Relaxed surfaces of Ti5CN3 (P1)

Miller indices refer to the conventional cell with roughly a = 7.9 Å, b = 8.0 Å, c = 13.1 Å, alpha = 72.3°, beta = 90.0°, gamma = 60.0°. A slab's termination, or an adsorbate's site, needn't be the most stable one. Unless it was free, the lattice is the bulk crystal's, which may come from another functional.

A (-125) slab (35 C, 105 N and 175 Ti atoms), relaxed in r2SCAN with the first 63 atoms held:
315
Lattice="15.3147 0 0 4.1252 20.6191 0 0 0 23.3993" pbc="T T F"
Ti 12.343 8.332 11.646
Ti 6.443 9.489 11.648
Ti 7.021 12.453 11.597
Ti 16.48 13.64 11.623
Ti 17.031 16.557 11.603
Ti 8.315 18.312 11.615
Ti 7.629 0.076 11.687
N 15.308 0.065 11.701
Ti 4.728 0.67 11.717
Ti 1.714 1.346 11.68
N 9.4 1.256 11.672
C 6.452 1.833 11.703
Ti 14.179 1.809 11.667
N 3.511 2.439 11.669
Ti 11.09 2.434 11.691
N 15.887 3.01 11.697
Ti 5.309 3.544 11.684
Ti 2.307 4.169 11.714
N 10.005 4.17 11.685
N 7.033 4.775 11.678
Ti 14.783 4.788 11.686
Ti 11.747 5.48 11.689
Ti 8.814 5.945 11.68
N 16.477 5.956 11.68
Ti 5.901 6.59 11.716
N 13.525 6.575 11.711
Ti 2.898 7.163 11.713
C 10.61 7.154 11.685
N 7.626 7.729 11.703
Ti 15.311 7.659 11.686
N 4.693 8.291 11.689
Ti 9.463 8.882 11.688
N 17.059 8.886 11.673
Ti 3.538 10.073 11.686
N 11.188 10.07 11.683
N 8.214 10.668 11.716
Ti 15.94 10.73 11.699
N 5.303 11.256 11.704
Ti 12.878 11.268 11.729
Ti 10 11.848 11.673
C 17.653 11.85 11.675
N 14.677 12.422 11.677
N 11.785 13.016 11.69
C 8.806 13.615 11.699
Ti 13.596 14.127 11.684
N 5.879 14.208 11.694
Ti 10.528 14.763 11.696
C 18.232 14.789 11.696
Ti 7.67 15.311 11.699
N 15.26 15.381 11.696
Ti 4.605 15.909 11.663
N 9.392 16.585 11.696
C 18.847 17.739 11.695
Ti 11.146 17.798 11.694
C 15.87 18.32 11.694
Ti 5.238 18.946 11.688
N 12.938 18.899 11.671
Ti 17.685 19.43 11.71
N 9.987 19.48 11.699
Ti 14.631 20.037 11.669
Ti 8.218 3.003 11.802
Ti 4.108 12.999 11.793
Ti 14.183 17.165 11.784
C 6.447 1.833 7.339
C 11.746 13.05 7.344
N 12.338 0.656 7.401
N 9.381 1.246 7.376
N 3.498 2.444 7.415
N 15.873 2.958 7.367
N 12.885 3.583 7.405
N 7.097 4.752 7.403
N 4.094 5.365 7.396
N 16.487 5.937 7.381
C 13.532 6.545 7.377
N 10.541 7.087 7.383
N 7.656 7.744 7.4
C 4.688 8.3 7.373
N 17.09 8.938 7.398
C 14.117 9.479 7.381
N 11.11 10.069 7.374
N 5.284 11.261 7.371
C 14.751 12.445 7.354
N 8.787 13.568 7.404
N 5.821 14.203 7.388
N 15.304 15.387 7.36
N 9.419 16.576 7.385
C 6.438 17.154 7.402
N 18.813 17.739 7.36
N 15.838 18.339 7.377
N 10.025 19.487 7.398
N 6.98 20.113 7.408
Ti 4.675 0.638 7.52
Ti 14.044 1.937 7.518
Ti 8.104 2.96 7.478
Ti 2.361 4.259 7.538
Ti 14.773 4.779 7.522
Ti 11.857 5.456 7.503
Ti 2.9 7.088 7.525
Ti 12.347 8.358 7.536
Ti 6.399 9.432 7.511
Ti 3.552 9.953 7.548
Ti 15.771 10.585 7.502
Ti 12.891 11.216 7.503
Ti 10.1 11.872 7.548
Ti 4.225 12.967 7.53
Ti 16.392 13.68 7.527
Ti 13.57 14.103 7.543
Ti 10.444 14.732 7.503
Ti 14.221 17.107 7.529
Ti 5.31 18.85 7.539
Ti 17.555 19.44 7.511
Ti 7.584 0.164 7.559
Ti 1.851 1.371 7.571
Ti 11.149 2.323 7.576
Ti 5.247 3.593 7.568
Ti 8.691 6.038 7.559
Ti 5.804 6.524 7.56
Ti 15.3 7.694 7.55
Ti 9.519 8.794 7.557
Ti 6.969 12.542 7.583
Ti 7.605 15.381 7.565
Ti 4.736 15.998 7.553
Ti 16.992 16.669 7.564
Ti 11.031 17.766 7.56
Ti 8.208 18.325 7.569
Ti 14.75 20.138 7.556
Ti 12.353 0.68 9.54
Ti 12.91 3.601 9.515
Ti 4.139 5.355 9.539
C 10.588 14.8 9.547
Ti 12.35 15.983 9.498
C 17.647 19.509 9.549
Ti 7.02 20.111 9.515
N 7.639 0.06 9.564
C 4.673 0.65 9.562
Ti 9.44 1.181 9.587
N 1.751 1.252 9.565
Ti 6.408 1.816 9.578
C 14.103 1.832 9.567
Ti 3.541 2.373 9.611
N 11.139 2.421 9.589
Ti 15.81 2.959 9.568
N 5.26 3.621 9.579
Ti 6.997 4.828 9.612
C 14.735 4.782 9.56
C 11.759 5.38 9.55
N 8.799 5.935 9.55
Ti 16.443 5.998 9.585
N 5.852 6.521 9.585
Ti 13.569 6.477 9.614
Ti 10.517 7.084 9.567
Ti 7.617 7.732 9.588
N 15.301 7.727 9.57
Ti 4.726 8.317 9.607
N 9.4 8.903 9.553
Ti 17.025 8.977 9.576
C 6.445 9.488 9.569
Ti 14.162 9.458 9.55
N 3.502 10.066 9.55
Ti 11.103 10.098 9.582
N 15.87 10.659 9.558
Ti 5.292 11.209 9.567
N 10.001 11.835 9.561
Ti 17.618 11.824 9.584
N 7.042 12.437 9.57
Ti 14.763 12.444 9.569
Ti 11.745 13.109 9.579
Ti 8.829 13.59 9.581
N 16.458 13.618 9.563
Ti 5.881 14.234 9.608
N 13.521 14.203 9.578
Ti 18.209 14.814 9.59
Ti 15.288 15.347 9.575
N 7.617 15.386 9.565
N 4.69 15.968 9.554
Ti 9.432 16.546 9.606
N 17.053 16.554 9.565
Ti 6.44 17.16 9.555
N 11.159 17.734 9.569
Ti 18.844 17.742 9.585
N 8.207 18.323 9.578
Ti 15.922 18.387 9.583
N 5.294 18.915 9.56
Ti 12.886 18.899 9.609
Ti 9.971 19.508 9.596
N 14.681 20.095 9.559
Ti 15.279 0.051 9.664
Ti 10.064 4.209 9.652
Ti 8.22 10.661 9.666
Ti 7.034 4.79 13.721
Ti 16.489 5.974 13.746
Ti 17.04 8.897 13.729
Ti 8.315 10.654 13.745
Ti 0.031 0.007 13.782
N 7.639 0.044 13.836
N 4.689 0.624 13.834
Ti 12.355 0.668 13.776
N 1.751 1.227 13.809
Ti 9.46 1.218 13.778
Ti 6.447 1.83 13.78
Ti 3.527 2.418 13.791
N 11.188 2.418 13.784
Ti 0.615 3.043 13.819
N 8.228 3.004 13.842
N 5.298 3.594 13.838
Ti 12.91 3.595 13.814
C 2.341 4.182 13.81
Ti 10.01 4.192 13.771
N 14.684 4.76 13.814
N 11.786 5.355 13.812
C 8.824 5.963 13.833
Ti 13.57 6.499 13.777
N 5.891 6.555 13.798
C 2.921 7.139 13.827
Ti 10.549 7.124 13.804
Ti 7.67 7.677 13.805
N 15.275 7.719 13.811
Ti 4.631 8.268 13.779
N 9.412 8.924 13.807
C 3.534 10.091 13.824
Ti 11.169 10.114 13.791
C 15.873 10.675 13.826
Ti 5.246 11.295 13.795
N 12.935 11.26 13.8
Ti 2.363 11.792 13.816
N 10.012 11.832 13.822
Ti 14.644 12.38 13.78
N 4.114 13.031 13.811
Ti 11.767 13.049 13.775
Ti 8.847 13.641 13.82
N 13.534 14.21 13.806
Ti 5.866 14.28 13.789
Ti 3.013 14.781 13.797
C 10.586 14.798 13.828
N 7.646 15.404 13.793
Ti 15.225 15.392 13.787
N 4.727 15.98 13.817
Ti 9.436 16.52 13.786
Ti 6.458 17.141 13.822
N 14.12 17.129 13.809
N 11.17 17.729 13.804
Ti 3.608 17.76 13.782
Ti 15.882 18.401 13.796
N 5.318 18.912 13.794
Ti 12.949 18.885 13.773
Ti 10.01 19.511 13.811
N 17.672 19.517 13.826
Ti 7.029 20.125 13.82
C 14.727 20.095 13.822
Ti 4.121 5.355 13.882
Ti 14.143 9.494 13.878
Ti 12.327 15.973 13.868
Ti 4.616 0.541 15.849
Ti 1.724 1.238 15.839
Ti 11.17 2.502 15.789
Ti 8.392 2.948 15.82
Ti 14.587 4.682 15.827
Ti 11.784 5.401 15.814
Ti 5.882 6.703 15.805
Ti 15.091 7.75 15.818
Ti 9.471 8.848 15.827
Ti 6.419 9.481 15.807
Ti 12.942 11.224 15.824
Ti 10.1 11.935 15.828
Ti 7.004 12.54 15.81
Ti 4.172 12.944 15.817
Ti 13.564 14.199 15.815
Ti 7.668 15.379 15.814
Ti 16.989 16.603 15.795
Ti 14.158 17.12 15.813
Ti 11.149 17.724 15.813
Ti 5.322 18.925 15.832
Ti 17.749 19.373 15.807
Ti 11.822 20.568 15.83
Ti 14.219 1.847 15.919
Ti 5.2 3.662 15.856
Ti 2.38 4.11 15.882
Ti 8.901 6.017 15.886
Ti 3.077 7.128 15.875
Ti 12.326 8.343 15.896
Ti 3.655 10.158 15.859
Ti 15.871 10.779 15.868
Ti 16.409 13.609 15.852
Ti 10.584 14.815 15.86
Ti 4.785 16.027 15.854
N 12.355 15.966 15.943
Ti 8.267 18.278 15.925
Ti 14.665 20.032 15.866
N 15.227 0.06 15.985
N 9.426 1.242 16
C 3.57 2.422 16.033
N 12.94 3.559 15.969
N 9.978 4.176 15.984
N 4.144 5.39 16.011
N 13.538 6.542 16.001
C 10.583 7.147 16.019
N 7.651 7.763 16.003
N 4.706 8.342 16.009
N 14.132 9.481 16.013
N 11.114 10.114 16.01
N 5.341 11.271 15.984
N 17.676 11.868 16.022
C 14.715 12.444 16.012
N 11.754 13.022 15.958
N 8.809 13.55 16.01
N 5.843 14.217 15.999
N 15.342 15.365 15.989
N 9.425 16.537 16.009
C 6.475 17.135 15.992
N 18.805 17.679 15.97
N 15.923 18.344 15.99
C 12.952 18.907 15.998
N 10.031 19.533 16.002
C 7.066 20.071 15.987
C 15.869 3.035 16.063

A (23-2) slab (35 C, 105 N and 175 Ti atoms), relaxed in r2SCAN with the first 63 atoms held:
315
Lattice="15.3024 0 0 4.1357 20.6336 0 0 0 23.3842" pbc="T T F"
Ti 11.129 2.344 11.64
Ti 11.699 5.275 11.628
Ti 5.876 6.459 11.609
Ti 9.298 8.736 11.649
Ti 6.415 9.388 11.598
Ti 15.895 10.596 11.641
Ti 13.004 11.132 11.615
C 17.622 11.745 11.645
Ti 4 12.872 11.627
Ti 7.675 15.297 11.639
Ti 5.233 18.915 11.615
Ti 4.686 0.483 11.659
C 12.305 0.553 11.686
Ti 1.675 1.108 11.739
N 9.371 1.112 11.671
C 6.437 1.715 11.675
Ti 14.093 1.715 11.673
Ti 8.215 2.914 11.662
N 15.866 2.91 11.67
N 12.916 3.513 11.699
Ti 5.311 3.558 11.694
Ti 2.32 4.038 11.674
N 9.979 4.095 11.69
Ti 14.616 4.643 11.668
C 7.025 4.685 11.664
N 4.045 5.268 11.664
N 13.497 6.43 11.693
N 10.552 7.038 11.669
Ti 2.99 7.084 11.665
N 7.61 7.63 11.676
Ti 15.202 7.717 11.689
Ti 12.347 8.119 11.692
N 4.673 8.199 11.711
N 17.029 8.78 11.675
N 14.068 9.409 11.69
N 8.222 10.563 11.69
C 5.256 11.162 11.695
Ti 9.924 11.747 11.686
Ti 7.063 12.258 11.707
N 14.652 12.328 11.676
C 8.789 13.522 11.688
Ti 16.437 13.52 11.742
Ti 13.557 14.137 11.686
N 18.228 14.709 11.664
Ti 10.523 14.796 11.69
C 15.258 15.295 11.684
Ti 4.618 15.885 11.724
N 12.33 15.895 11.662
N 9.385 16.479 11.666
Ti 17.026 16.456 11.679
Ti 14.11 17.016 11.693
Ti 11.111 17.616 11.7
N 18.824 17.637 11.689
N 15.843 18.239 11.685
Ti 8.263 18.266 11.7
N 9.983 19.406 11.675
Ti 17.639 19.41 11.685
N 7.014 19.998 11.708
Ti 14.742 20.052 11.692
Ti 11.729 20.613 11.714
N 19.413 20.601 11.679
Ti 8.805 5.833 11.786
Ti 3.511 9.967 11.774
C 16.44 5.882 7.326
C 4.673 8.203 7.294
N 8.207 10.594 7.342
C 6.4 17.058 7.35
N 19.331 20.603 7.344
N 9.399 1.113 7.377
N 6.447 1.783 7.365
N 3.489 2.336 7.397
N 15.857 2.904 7.388
N 12.9 3.425 7.392
N 9.933 4.068 7.369
N 4.133 5.251 7.379
C 13.489 6.432 7.358
N 10.496 7.019 7.384
N 14.132 9.425 7.385
C 11.126 10.001 7.385
N 5.219 11.186 7.364
N 14.717 12.358 7.371
N 11.686 12.951 7.409
N 5.847 14.111 7.4
N 18.166 14.703 7.362
N 15.262 15.301 7.4
C 12.319 15.894 7.364
N 9.368 16.423 7.376
N 15.882 18.276 7.376
N 12.898 18.831 7.41
N 9.982 19.42 7.375
C 7.04 20.026 7.362
Ti 4.671 0.523 7.526
Ti 1.75 1.201 7.514
Ti 11.095 2.419 7.51
Ti 5.115 3.418 7.521
Ti 2.271 4.064 7.508
Ti 14.691 4.665 7.54
Ti 8.946 5.786 7.493
Ti 5.776 6.458 7.513
Ti 2.964 6.9 7.541
Ti 15.15 7.561 7.493
Ti 12.3 8.202 7.504
Ti 9.429 8.847 7.541
Ti 6.382 9.497 7.513
Ti 3.594 9.97 7.498
Ti 10.006 11.694 7.53
Ti 6.929 12.283 7.502
Ti 16.378 13.619 7.529
Ti 10.663 14.806 7.526
Ti 7.57 15.401 7.508
Ti 4.684 15.786 7.536
Ti 11.152 17.703 7.523
Ti 8.265 18.248 7.529
Ti 5.35 18.956 7.49
Ti 17.586 19.437 7.513
Ti 14.231 1.803 7.555
Ti 8.231 2.738 7.55
Ti 11.745 5.261 7.564
Ti 15.721 10.645 7.564
Ti 12.908 11.181 7.553
Ti 4.1 12.993 7.56
Ti 13.511 14.11 7.555
Ti 16.926 16.396 7.576
Ti 14.055 17.061 7.553
Ti 14.524 19.96 7.566
Ti 11.692 20.552 7.555
N 14.107 1.754 9.547
Ti 3.527 2.321 9.541
N 8.189 2.913 9.538
N 5.248 3.503 9.544
Ti 16.422 5.903 9.498
N 15.268 7.623 9.537
Ti 4.682 8.159 9.543
N 9.378 8.79 9.541
C 6.432 9.388 9.547
Ti 11.136 9.995 9.539
N 15.853 10.567 9.547
C 7.026 12.356 9.54
Ti 11.701 12.952 9.52
Ti 5.874 14.131 9.514
N 10.559 14.712 9.533
N 7.608 15.305 9.548
Ti 9.321 16.421 9.549
Ti 6.409 17.064 9.498
Ti 12.953 18.81 9.542
C 17.62 19.409 9.526
Ti 19.324 20.557 9.536
Ti 12.301 0.548 9.621
C 4.656 0.552 9.552
Ti 9.411 1.15 9.586
Ti 6.392 1.808 9.58
C 11.129 2.327 9.552
Ti 15.835 2.941 9.608
Ti 12.915 3.495 9.592
Ti 9.967 4.054 9.566
Ti 6.981 4.658 9.581
N 14.686 4.679 9.558
Ti 4.117 5.289 9.587
N 11.734 5.265 9.567
N 5.845 6.439 9.557
Ti 13.515 6.446 9.586
N 2.884 7.021 9.572
Ti 10.607 7.073 9.588
Ti 7.594 7.644 9.584
C 12.312 8.21 9.552
Ti 16.996 8.763 9.614
Ti 14.068 9.38 9.572
Ti 8.213 10.587 9.566
Ti 5.303 11.22 9.581
N 12.903 11.177 9.57
Ti 17.619 11.71 9.55
N 9.985 11.755 9.554
Ti 14.611 12.32 9.59
N 4.063 12.941 9.553
N 13.487 14.103 9.569
Ti 2.96 14.749 9.578
Ti 15.21 15.357 9.576
Ti 12.352 15.815 9.605
N 4.672 15.874 9.574
N 17.024 16.461 9.562
N 14.069 17.075 9.563
Ti 18.825 17.647 9.643
N 8.221 18.24 9.557
Ti 15.874 18.264 9.585
C 5.269 18.848 9.55
Ti 9.928 19.42 9.583
Ti 7.066 19.94 9.606
N 14.651 19.99 9.574
Ti 8.792 13.511 9.653
Ti 6.41 1.721 13.723
Ti 0.589 2.927 13.745
Ti 12.994 3.466 13.739
Ti 4.016 5.214 13.727
Ti 17.001 8.786 13.75
Ti 5.246 11.226 13.747
Ti 15.836 18.23 13.728
Ti 10.008 19.417 13.742
Ti 15.218 0.019 13.788
N 4.665 0.534 13.847
Ti 12.339 0.472 13.797
N 1.721 1.125 13.788
Ti 9.321 1.082 13.771
N 14.086 1.731 13.806
N 8.211 2.906 13.803
C 5.259 3.501 13.822
C 2.315 4.082 13.794
Ti 9.918 4.09 13.794
Ti 7.053 4.609 13.802
N 14.661 4.675 13.803
C 8.789 5.861 13.815
Ti 16.44 5.858 13.835
Ti 13.546 6.483 13.78
N 2.913 7.043 13.791
Ti 10.538 7.109 13.798
Ti 7.689 7.643 13.772
C 15.257 7.627 13.807
Ti 4.628 8.217 13.814
N 12.329 8.226 13.798
N 9.401 8.823 13.792
Ti 14.095 9.358 13.797
N 3.487 9.962 13.811
Ti 11.135 9.958 13.811
Ti 8.272 10.605 13.793
N 15.845 10.561 13.805
N 9.997 11.736 13.782
Ti 17.631 11.735 13.781
N 7.029 12.345 13.817
Ti 14.709 12.36 13.78
N 4.104 12.934 13.818
Ti 11.715 12.938 13.806
Ti 8.839 13.452 13.764
C 16.444 13.507 13.819
Ti 5.839 14.081 13.841
N 13.498 14.075 13.802
C 10.553 14.686 13.814
Ti 18.239 14.688 13.764
Ti 15.266 15.303 13.766
N 4.699 15.863 13.783
Ti 12.337 15.873 13.76
Ti 9.43 16.508 13.799
N 17.051 16.476 13.831
Ti 6.446 17.01 13.795
N 14.109 17.059 13.827
C 11.156 17.641 13.803
Ti 18.789 17.612 13.782
N 8.179 18.219 13.803
N 17.639 19.402 13.82
Ti 7.088 20.031 13.774
N 14.693 20.001 13.793
N 11.745 20.595 13.812
Ti 3.507 2.31 13.859
Ti 12.941 18.81 13.893
Ti 1.696 1.118 15.799
Ti 14.12 1.669 15.826
Ti 11.084 2.301 15.795
Ti 8.32 2.973 15.817
Ti 5.231 3.641 15.842
Ti 2.323 4.074 15.843
Ti 14.766 4.744 15.829
Ti 11.679 5.359 15.833
Ti 5.77 6.437 15.824
Ti 2.952 7.007 15.799
Ti 15.277 7.651 15.848
Ti 12.346 8.206 15.82
Ti 6.429 9.35 15.751
Ti 3.393 9.89 15.804
Ti 15.795 10.577 15.802
Ti 10.026 11.756 15.805
Ti 7.147 12.391 15.803
Ti 4.035 13.021 15.831
Ti 16.491 13.372 15.847
Ti 13.392 13.976 15.798
Ti 10.518 14.694 15.837
Ti 4.728 15.866 15.799
Ti 17.21 16.408 15.822
Ti 8.1 18.142 15.817
Ti 17.733 19.465 15.827
Ti 14.683 20.149 15.811
Ti 4.498 0.565 15.855
Ti 8.838 5.767 15.85
N 17.041 8.812 15.929
Ti 9.451 8.887 15.85
Ti 12.955 11.113 15.896
N 11.747 12.906 15.94
Ti 7.614 15.266 15.905
Ti 14.018 17.063 15.854
Ti 11.207 17.513 15.874
Ti 5.266 18.807 15.873
Ti 11.878 20.594 15.854
N 12.334 0.58 15.992
N 9.374 1.169 15.986
N 3.527 2.294 15.986
N 15.799 2.916 15.969
N 10.006 4.078 15.977
N 7.011 4.683 16.018
N 4.092 5.278 15.967
C 16.438 5.851 15.981
N 13.477 6.37 15.961
N 4.712 8.253 16.004
N 14.11 9.397 16.008
C 11.155 9.984 15.975
N 8.126 10.536 15.975
N 2.363 11.719 15.985
N 14.684 12.358 16.002
N 8.788 13.489 15.97
N 5.839 14.031 15.989
N 18.188 14.679 15.984
N 12.384 15.842 15.98
C 6.439 17.031 16.002
N 18.766 17.629 15.981
N 7.06 20.004 15.985
C 19.391 20.594 15.996
C 10.53 7.05 16.055
C 9.38 16.477 16.057
C 12.954 18.826 16.053

A (313) slab (35 C, 105 N and 175 Ti atoms), relaxed in r2SCAN with the first 63 atoms held:
315
Lattice="15.2993 0 0 -4.1348 20.6383 0 0 0 23.3999" pbc="T T F"
Ti -0.009 0.044 11.637
Ti 0.596 12.459 11.6
Ti 5.885 16.563 11.598
Ti -0.648 18.263 11.646
C 7.642 0.049 11.71
Ti 2.872 0.607 11.658
N 10.577 0.645 11.714
N 13.523 1.194 11.694
Ti 5.914 1.269 11.735
N 1.173 1.783 11.715
Ti 8.803 1.784 11.652
Ti 11.824 2.329 11.672
N 4.098 2.358 11.696
N 7.058 2.979 11.703
Ti 14.701 2.971 11.709
Ti 2.304 3.48 11.707
Ti 5.348 4.14 11.683
C 12.919 4.159 11.695
C 0.596 4.776 11.7
Ti 8.2 4.757 11.662
Ti 11.163 5.388 11.708
C 6.447 5.925 11.7
Ti 14.066 5.881 11.695
Ti 1.788 6.499 11.681
N 9.392 6.509 11.72
C 12.326 7.112 11.697
Ti 7.595 7.594 11.704
Ti 10.6 8.253 11.693
N 5.862 8.884 11.704
Ti 13.416 8.931 11.702
Ti 1.115 9.573 11.724
Ti 4.137 10.13 11.681
N 11.722 10.063 11.694
N -0.605 10.644 11.723
Ti 7.002 10.631 11.702
C 2.321 11.226 11.699
Ti -2.357 11.822 11.704
C 5.289 11.821 11.7
N 11.14 12.994 11.719
N -1.191 13.608 11.722
Ti 6.359 13.643 11.725
N 1.733 14.209 11.675
Ti 9.399 14.242 11.681
N 4.682 14.791 11.709
Ti 12.336 14.773 11.687
N 7.628 15.375 11.702
N 10.554 15.956 11.69
N -1.773 16.537 11.689
N 1.13 17.112 11.682
N 4.102 17.705 11.713
Ti -3.534 17.754 11.75
N 7.057 18.307 11.685
Ti 2.385 18.831 11.687
N 9.974 18.908 11.673
N -2.37 19.495 11.718
Ti 5.281 19.504 11.72
Ti 4.731 7.129 11.755
Ti 10.081 11.249 11.763
Ti 3.484 13.005 11.782
Ti -0.011 15.373 11.802
Ti 2.91 15.934 11.763
Ti 8.787 17.128 11.777
Ti 8.212 20.072 11.763
C 6.448 5.924 7.333
C 7.599 15.335 7.332
C 0.595 20.095 7.337
C 10.566 0.61 7.351
N 13.513 1.202 7.391
C 1.168 1.811 7.382
N 10.008 3.584 7.387
N 0.551 4.763 7.419
N 3.511 5.35 7.4
C 9.454 6.546 7.358
N -0.044 7.706 7.429
N 2.922 8.308 7.433
N 5.847 8.909 7.415
N 8.813 9.509 7.441
N 11.77 10.036 7.381
N -0.607 10.644 7.423
N 2.336 11.221 7.408
N 5.243 11.85 7.397
N 8.227 12.394 7.449
N 11.17 13.002 7.385
N -1.196 13.592 7.405
N 1.767 14.164 7.385
N 10.546 15.995 7.405
N -1.792 16.501 7.428
N 1.154 17.084 7.421
N 4.091 17.671 7.381
N 7.078 18.298 7.421
C -2.435 19.451 7.378
Ti 2.859 0.509 7.543
Ti 5.835 1.127 7.528
Ti 8.936 1.851 7.542
Ti 5.213 4.345 7.546
Ti 8.28 4.854 7.549
Ti 11.081 5.301 7.533
Ti 4.69 7.157 7.514
Ti 7.587 7.715 7.533
Ti 10.013 11.29 7.539
Ti 6.545 13.482 7.519
Ti 8.753 17.029 7.536
Ti -3.459 17.606 7.545
Ti 2.308 18.727 7.521
Ti 5.387 19.406 7.527
Ti -0.021 0.096 7.575
Ti 11.749 2.27 7.571
Ti -0.554 2.915 7.565
Ti 2.225 3.643 7.571
Ti -1.013 5.974 7.555
Ti 1.811 6.539 7.604
Ti 10.46 8.417 7.57
Ti -1.729 9.039 7.564
Ti 1.193 9.481 7.584
Ti 4.118 10.044 7.601
Ti 7.058 10.619 7.59
Ti 12.892 11.858 7.554
Ti 0.562 12.452 7.567
Ti 3.431 12.89 7.569
Ti 9.407 14.189 7.587
Ti -2.929 14.741 7.553
Ti 0.003 15.333 7.575
Ti 2.806 15.924 7.615
Ti 5.91 16.611 7.577
Ti -0.608 18.253 7.572
Ti 8.165 20.101 7.578
N 5.865 1.223 9.536
Ti 10.018 3.584 9.508
N 5.271 4.146 9.548
N 11.182 5.346 9.549
N 14.108 5.938 9.545
Ti 0.588 20.09 9.508
Ti 7.617 0.023 9.65
N 15.287 0.022 9.598
N 2.925 0.613 9.582
Ti 10.506 0.665 9.605
Ti 13.511 1.251 9.588
Ti 1.164 1.785 9.595
N 8.808 1.815 9.577
N 11.762 2.398 9.587
Ti 7.044 2.965 9.64
N 14.697 2.983 9.559
N 2.345 3.57 9.552
N 8.232 4.749 9.584
Ti 0.603 4.795 9.643
Ti 3.517 5.331 9.568
Ti 6.496 5.883 9.582
N 1.762 6.529 9.605
Ti 9.399 6.545 9.609
Ti 12.34 7.104 9.644
Ti -0.006 7.71 9.55
C 7.627 7.712 9.573
Ti 2.9 8.272 9.589
N 10.575 8.311 9.58
N -1.774 8.879 9.565
Ti 5.917 8.925 9.632
Ti 8.794 9.449 9.567
N 1.169 9.455 9.585
N 4.108 10.026 9.574
Ti 11.794 10.021 9.581
N 7.062 10.644 9.604
Ti -0.603 10.654 9.63
Ti 2.313 11.159 9.602
Ti 5.352 11.785 9.601
C 12.907 11.828 9.568
C 0.58 12.433 9.571
Ti 8.214 12.42 9.572
Ti 11.158 13.045 9.614
Ti -1.24 13.543 9.608
C 6.452 13.575 9.571
Ti 1.774 14.152 9.573
N 9.39 14.177 9.599
Ti 4.745 14.793 9.62
C 12.333 14.769 9.579
Ti 7.6 15.278 9.595
Ti 10.595 15.906 9.599
N 5.86 16.537 9.59
Ti -1.865 16.578 9.61
Ti 1.118 17.203 9.614
N 11.728 17.711 9.568
Ti 4.129 17.777 9.587
N -0.616 18.297 9.593
Ti 6.999 18.276 9.602
C 2.324 18.873 9.562
Ti 10.067 18.913 9.632
Ti -2.365 19.473 9.61
C 5.287 19.48 9.569
Ti 4.121 2.39 9.672
Ti 12.919 4.167 9.668
Ti 0.613 4.78 13.724
Ti 5.879 8.882 13.736
Ti 10.606 0.612 13.789
N 5.863 1.22 13.824
Ti 13.439 1.258 13.791
Ti 1.115 1.879 13.829
N 11.733 2.402 13.817
Ti 4.148 2.465 13.766
Ti 7.023 2.958 13.8
N 14.69 2.985 13.846
C 2.337 3.551 13.84
Ti 10.023 3.576 13.839
C 5.302 4.155 13.831
Ti 12.934 4.152 13.782
N 11.149 5.327 13.826
N 14.1 5.937 13.846
Ti 6.38 5.972 13.825
N 1.743 6.538 13.818
Ti 9.407 6.559 13.772
N 4.683 7.123 13.84
Ti 12.326 7.099 13.775
N 7.635 7.699 13.838
N 10.561 8.286 13.831
N 13.512 8.856 13.823
N 1.142 9.452 13.813
N 4.106 10.045 13.841
Ti 11.749 10.079 13.832
Ti -0.641 10.609 13.773
N 7.056 10.645 13.829
Ti 2.377 11.183 13.798
N 9.973 11.232 13.82
Ti 5.288 11.832 13.811
N 12.916 11.826 13.841
C 3.504 13.016 13.832
Ti 11.161 13.01 13.761
Ti -1.25 13.589 13.797
N 6.451 13.602 13.839
Ti 1.768 14.239 13.83
N 9.389 14.174 13.83
Ti 4.671 14.759 13.79
Ti 7.672 15.325 13.793
N -0.037 15.374 13.827
N 2.918 15.965 13.814
Ti 10.576 15.966 13.799
Ti -1.826 16.487 13.825
Ti 1.198 17.128 13.793
C 8.795 17.139 13.82
Ti 4.063 17.747 13.79
C -3.534 17.755 13.836
Ti 7.042 18.367 13.813
C 2.305 18.912 13.837
Ti 9.952 18.854 13.786
Ti -2.322 19.466 13.794
N 5.26 19.499 13.845
Ti 0.581 20.102 13.841
C 8.209 20.091 13.818
Ti 3.463 20.605 13.809
Ti 3.492 5.338 13.883
Ti 0 7.699 13.866
Ti 2.917 8.271 13.855
Ti 8.781 9.458 13.879
Ti 8.214 12.409 13.861
N 12.329 14.77 13.863
Ti 0.044 0.029 15.835
Ti 2.894 0.57 15.805
Ti 5.885 1.25 15.81
Ti 8.796 1.875 15.832
Ti 11.695 2.397 15.819
Ti 14.613 2.815 15.831
Ti 8.228 4.686 15.836
Ti 11.104 5.316 15.804
Ti 13.986 5.952 15.827
Ti 7.755 7.563 15.84
Ti 10.581 8.274 15.842
Ti 13.46 8.781 15.832
Ti 1.202 9.428 15.824
Ti -2.328 11.753 15.838
Ti 6.481 13.561 15.844
Ti 9.261 14.281 15.841
Ti 0.031 15.485 15.844
Ti 8.81 17.168 15.843
Ti 5.323 19.674 15.829
Ti 8.267 20.092 15.844
Ti 2.467 3.438 15.873
Ti 5.338 4.167 15.872
Ti 1.777 6.619 15.852
Ti 4.647 7.009 15.871
Ti 4.017 10.115 15.855
Ti 7.053 10.729 15.859
Ti 9.946 11.154 15.866
Ti 0.669 12.494 15.852
Ti 3.462 12.922 15.87
Ti 12.259 14.959 15.895
Ti 2.848 15.927 15.856
Ti 6.015 16.615 15.855
Ti -3.55 17.814 15.857
Ti -0.657 18.377 15.914
Ti 2.198 19.006 15.895
N 7.658 0.027 16.002
N 10.572 0.655 15.989
N 13.516 1.207 15.983
N 1.133 1.824 16.013
N 4.117 2.367 15.961
N 7.054 2.978 16.015
N 9.991 3.57 15.991
N 12.977 4.159 15.991
N 6.449 5.957 16.019
N 9.399 6.474 15.975
N 12.352 7.083 15.952
N -0.039 7.664 16.006
N 2.94 8.292 15.972
C 8.768 9.44 16.012
C 2.293 11.232 16.045
N 5.265 11.825 16.029
C 8.222 12.437 16.022
N 1.748 14.214 16.029
N 7.58 15.389 16.001
N 10.553 15.946 16.014
N 6.989 18.331 16.017
N 9.975 18.932 15.995
N -2.395 19.519 16.024
N 0.563 20.117 15.978
C 3.475 5.334 16.054
C 11.793 10.074 16.059
C -1.801 16.534 16.06
C 1.194 17.156 16.053
